Relaxed structures: P42/mnm ZnF2(100) on Fd-3m C(100)

4 cells of ZnF2(100) on 9 of C(100), with [012] along [011]; the film is strained by +1.9% and −4.7% in the plane and +2.2% along its normal. The learned potential PET-MAD placed the film on the substrate, for up to three pairs of terminations. DFT then relaxed up to 6 Å on each side of the interface, with the rest of the substrate held and the rest of the film rigid, and the same atoms of each slab alone.

The interface (144 C, 64 F, 18 H and 32 Zn atoms), relaxed in r2SCAN+rVV10:
258
Lattice="-7.5494 0 0 -2.5165 -7.5494 0 0 0 48" pbc="T T F"
H -7.795 -6.29 6.992
H -5.279 -6.29 6.992
H -2.762 -6.29 6.992
H -7.795 -3.773 6.992
H -5.279 -3.773 6.992
H -2.762 -3.773 6.992
H -7.795 -1.257 6.992
H -5.279 -1.257 6.992
H -2.762 -1.257 6.992
H -8.911 -6.294 7.757
H -6.395 -6.294 7.757
H -3.878 -6.294 7.757
H -6.395 -3.777 7.757
H -3.878 -3.777 7.757
H -1.362 -3.777 7.757
H -6.395 -1.261 7.757
H -3.878 -1.261 7.757
H -1.362 -1.261 7.757
C -7.401 -6.29 8.009
C -4.884 -6.29 8.009
C -2.368 -6.29 8.009
C -7.401 -3.774 8.009
C -4.884 -3.774 8.009
C -2.368 -3.774 8.009
C -7.401 -1.257 8.009
C -4.884 -1.257 8.009
C -2.368 -1.257 8.009
C -7.554 -5.032 8.844
C -5.038 -5.032 8.844
C -2.522 -5.032 8.844
C -7.554 -2.516 8.844
C -5.038 -2.516 8.844
C -2.522 -2.516 8.844
C -5.038 0.001 8.844
C -2.522 0.001 8.844
C -0.005 0.001 8.844
C -8.809 -5.032 9.743
C -6.293 -5.032 9.743
C -3.776 -5.032 9.743
C -6.293 -2.516 9.743
C -3.776 -2.516 9.743
C -1.26 -2.516 9.743
C -6.293 0 9.743
C -3.776 0 9.743
C -1.26 0 9.743
C -8.807 -6.291 10.627
C -6.291 -6.291 10.627
C -3.774 -6.291 10.627
C -6.291 -3.775 10.627
C -3.774 -3.775 10.627
C -1.258 -3.775 10.627
C -6.291 -1.258 10.627
C -3.774 -1.258 10.627
C -1.258 -1.258 10.627
C -7.55 -6.291 11.515
C -5.033 -6.291 11.515
C -2.517 -6.291 11.515
C -7.55 -3.775 11.515
C -5.033 -3.775 11.515
C -2.517 -3.775 11.515
C -7.549 -1.259 11.515
C -5.033 -1.259 11.515
C -2.517 -1.259 11.515
C -7.549 -5.033 12.4
C -5.033 -5.033 12.4
C -2.517 -5.033 12.4
C -7.549 -2.517 12.4
C -5.033 -2.517 12.4
C -2.517 -2.517 12.4
C -5.033 0 12.4
C -2.517 0 12.4
C 0 0 12.4
C -8.808 -5.033 13.29
C -6.291 -5.033 13.29
C -3.775 -5.033 13.29
C -6.291 -2.517 13.29
C -3.775 -2.517 13.29
C -1.258 -2.517 13.29
C -6.291 0 13.29
C -3.775 0 13.29
C -1.258 0 13.29
C -8.808 -6.291 14.18
C -6.291 -6.291 14.18
C -3.775 -6.291 14.18
C -6.291 -3.775 14.18
C -3.775 -3.775 14.18
C -1.258 -3.775 14.18
C -6.291 -1.258 14.18
C -3.775 -1.258 14.18
C -1.258 -1.258 14.18
C -7.549 -6.291 15.07
C -5.033 -6.291 15.07
C -2.517 -6.291 15.07
C -7.549 -3.775 15.07
C -5.033 -3.775 15.07
C -2.517 -3.775 15.07
C -7.549 -1.258 15.07
C -5.033 -1.258 15.07
C -2.517 -1.258 15.07
C -7.549 -5.033 15.959
C -5.033 -5.033 15.959
C -2.517 -5.033 15.959
C -7.549 -2.517 15.959
C -5.033 -2.517 15.959
C -2.517 -2.517 15.959
C -5.033 0 15.959
C -2.517 0 15.959
C 0 0 15.959
C -8.808 -5.033 16.849
C -6.291 -5.033 16.849
C -3.775 -5.033 16.849
C -6.291 -2.517 16.849
C -3.775 -2.517 16.849
C -1.258 -2.517 16.849
C -6.291 0 16.849
C -3.775 0 16.849
C -1.258 0 16.849
C -6.299 -6.289 17.727
C -3.774 -6.291 17.726
C -8.803 -3.788 17.749
C -6.291 -3.765 17.741
C -3.776 -3.776 17.725
C -3.775 -1.257 17.722
C -1.253 -1.269 17.733
C -6.29 -1.247 17.748
C -8.806 -6.291 17.767
C -5.041 -6.29 18.567
C -5.03 -3.752 18.606
C -2.523 -3.803 18.619
C -2.522 -1.283 18.586
C -5.022 -1.231 18.632
C -7.541 -6.284 18.681
C -2.525 -6.295 18.661
C -7.539 -3.772 18.668
C -7.546 -1.26 18.652
C -5.039 -5.031 19.427
C -2.521 -0.011 19.41
C -2.528 -2.579 19.472
C -7.545 -2.514 19.549
C -5.006 -2.448 19.501
C -7.511 -5.022 19.595
C -2.557 -5.035 19.557
C -4.992 0 19.576
C -0.037 -0.004 19.552
C -6.192 -5.04 20.436
C -3.868 -5.037 20.387
C -3.754 -2.538 20.414
C -1.289 -2.538 20.407
C -3.666 -0.002 20.42
C -1.339 -0.026 20.373
C -8.842 -4.989 20.52
C -6.232 -2.47 20.463
C -6.307 -0.014 20.506
C -1.653 -1.282 21.148
C -8.807 -6.269 21.185
C -4.223 -6.314 21.156
C -5.804 -3.758 21.194
C -4.188 -3.789 21.242
C -3.252 -1.29 21.182
C -5.819 -6.31 21.282
C -1.267 -3.729 21.294
C -6.307 -1.25 21.33
F -3.62 -6.331 22.433
F -8.677 -6.225 22.508
F -6.27 -3.78 22.525
F -3.711 -1.29 22.521
Zn -8.484 -3.112 23.131
Zn -3.761 -4.117 23.156
Zn -6.068 -6.56 23.294
Zn -6.066 -1.137 23.266
F -7.745 -1.564 24.242
F -5.058 -5.109 24.328
F -7.63 -7.246 24.366
F -2.573 -3.228 24.379
F -7.663 -4.293 24.606
F -5.124 -2.378 24.566
F -2.629 -6.07 24.71
F -2.661 -0.288 24.663
Zn -0.921 -0.105 25.592
Zn -8.505 -5.843 25.658
Zn -5.961 -3.947 25.696
Zn -3.426 -1.946 25.666
F -9.234 -7.536 26.583
F -6.725 -5.618 26.577
F -4.188 -3.64 26.611
F -1.663 -1.759 26.603
F -4.187 -6.521 27.111
F -1.658 -4.649 27.12
F -6.71 -2.772 27.09
F -4.194 -0.86 27.105
Zn -5.968 -6.737 28.038
Zn -3.451 -4.85 28.038
Zn -8.484 -2.962 28.038
Zn -5.968 -1.075 28.038
F -7.75 -6.929 28.961
F -5.233 -5.041 28.961
F -2.716 -3.154 28.961
F -7.75 -1.267 28.961
F -2.716 -5.982 29.513
F -7.749 -4.095 29.513
F -5.232 -2.207 29.513
F -2.716 -0.32 29.513
Zn -8.482 -5.791 30.433
Zn -5.966 -3.904 30.433
Zn -3.449 -2.016 30.433
Zn -0.933 -0.129 30.433
F -9.217 -7.486 31.355
F -6.701 -5.599 31.355
F -4.184 -3.711 31.355
F -1.668 -1.824 31.355
F -4.184 -6.545 31.906
F -1.668 -4.658 31.906
F -6.701 -2.771 31.906
F -4.184 -0.883 31.906
Zn -5.968 -6.737 32.826
Zn -3.451 -4.85 32.826
Zn -8.484 -2.962 32.826
Zn -5.968 -1.075 32.826
F -7.75 -6.929 33.749
F -5.233 -5.041 33.749
F -2.716 -3.154 33.749
F -7.75 -1.267 33.749
F -2.716 -5.982 34.301
F -7.749 -4.095 34.301
F -5.232 -2.207 34.301
F -2.716 -0.32 34.301
Zn -8.482 -5.791 35.221
Zn -5.966 -3.904 35.221
Zn -3.449 -2.016 35.221
Zn -0.933 -0.129 35.221
F -9.192 -7.511 36.103
F -6.676 -5.624 36.103
F -4.16 -3.737 36.103
F -1.643 -1.849 36.103
F -4.156 -6.57 36.738
F -1.64 -4.683 36.738
F -6.673 -2.795 36.738
F -4.156 -0.908 36.738
Zn -5.971 -6.732 37.611
Zn -3.455 -4.845 37.611
Zn -8.488 -2.958 37.611
Zn -5.971 -1.07 37.611
F -7.808 -6.864 38.457
F -5.292 -4.977 38.457
F -2.775 -3.09 38.457
F -7.808 -1.202 38.457
F -2.79 -5.864 39.188
F -7.822 -3.976 39.188
F -5.306 -2.089 39.188
F -2.79 -0.202 39.188
Zn -8.475 -5.835 40.028
Zn -5.958 -3.948 40.028
Zn -3.442 -2.061 40.028
Zn -0.925 -0.173 40.028
F -9.38 -7.284 40.976
F -6.864 -5.396 40.976
F -4.348 -3.509 40.976
F -1.831 -1.622 40.976

The strained slab of P42/mnm ZnF2(100) alone (64 F and 32 Zn atoms), relaxed in r2SCAN+rVV10:
96
Lattice="-7.5494 0 0 -2.5165 -7.5494 0 0 0 32" pbc="T T F"
F -4.338 -6.395 6.668
F -1.821 -4.507 6.668
F -6.855 -2.62 6.668
F -4.338 -0.733 6.668
Zn -5.947 -6.839 7.617
Zn -3.43 -4.951 7.616
Zn -8.463 -3.064 7.617
Zn -5.947 -1.177 7.617
F -7.822 -6.85 8.439
F -5.305 -4.962 8.438
F -2.789 -3.074 8.438
F -7.822 -1.188 8.439
F -2.772 -5.968 9.186
F -7.805 -4.081 9.187
F -5.288 -2.194 9.187
F -2.772 -0.306 9.187
Zn -8.478 -5.844 10.024
Zn -5.961 -3.957 10.023
Zn -3.445 -2.069 10.024
Zn -0.928 -0.182 10.023
F -6.661 -5.684 10.895
F -4.145 -3.796 10.896
F -1.628 -1.909 10.896
F -6.661 -0.022 10.895
F -4.147 -6.628 11.534
F -1.631 -4.74 11.533
F -6.664 -2.853 11.533
F -4.147 -0.966 11.534
Zn -5.958 -6.789 12.409
Zn -3.441 -4.902 12.409
Zn -8.474 -3.015 12.409
Zn -5.958 -1.127 12.409
F -7.74 -6.981 13.332
F -5.223 -5.094 13.332
F -2.706 -3.207 13.332
F -7.739 -1.319 13.332
F -2.706 -6.034 13.884
F -7.739 -4.147 13.884
F -5.223 -2.26 13.884
F -2.706 -0.372 13.884
Zn -8.472 -5.843 14.805
Zn -5.956 -3.956 14.805
Zn -3.439 -2.069 14.805
Zn -0.923 -0.181 14.805
F -9.207 -7.539 15.726
F -6.691 -5.651 15.726
F -4.174 -3.764 15.726
F -1.658 -1.877 15.726
F -4.175 -6.598 16.278
F -1.658 -4.711 16.278
F -6.691 -2.823 16.278
F -4.174 -0.936 16.278
Zn -5.958 -6.789 17.198
Zn -3.441 -4.902 17.198
Zn -8.474 -3.015 17.198
Zn -5.958 -1.127 17.198
F -7.74 -6.981 18.121
F -5.223 -5.094 18.121
F -2.706 -3.207 18.121
F -7.739 -1.319 18.121
F -2.706 -6.034 18.673
F -7.739 -4.147 18.673
F -5.223 -2.26 18.673
F -2.706 -0.372 18.673
Zn -8.472 -5.843 19.593
Zn -5.956 -3.956 19.593
Zn -3.439 -2.069 19.593
Zn -0.923 -0.181 19.593
F -6.666 -5.677 20.475
F -4.149 -3.789 20.475
F -1.633 -1.902 20.475
F -6.666 -0.015 20.475
F -4.146 -6.622 21.11
F -1.63 -4.735 21.11
F -6.663 -2.848 21.11
F -4.146 -0.96 21.11
Zn -5.961 -6.785 21.983
Zn -3.445 -4.897 21.983
Zn -8.478 -3.01 21.983
Zn -5.961 -1.123 21.983
F -7.798 -6.917 22.829
F -5.282 -5.029 22.829
F -2.765 -3.142 22.829
F -7.798 -1.255 22.829
F -2.78 -5.916 23.56
F -7.812 -4.029 23.56
F -5.296 -2.142 23.56
F -2.78 -0.254 23.56
Zn -8.465 -5.888 24.4
Zn -5.948 -4 24.4
Zn -3.432 -2.113 24.4
Zn -0.915 -0.226 24.4
F -9.37 -7.336 25.348
F -6.854 -5.449 25.348
F -4.338 -3.562 25.348
F -1.821 -1.674 25.348
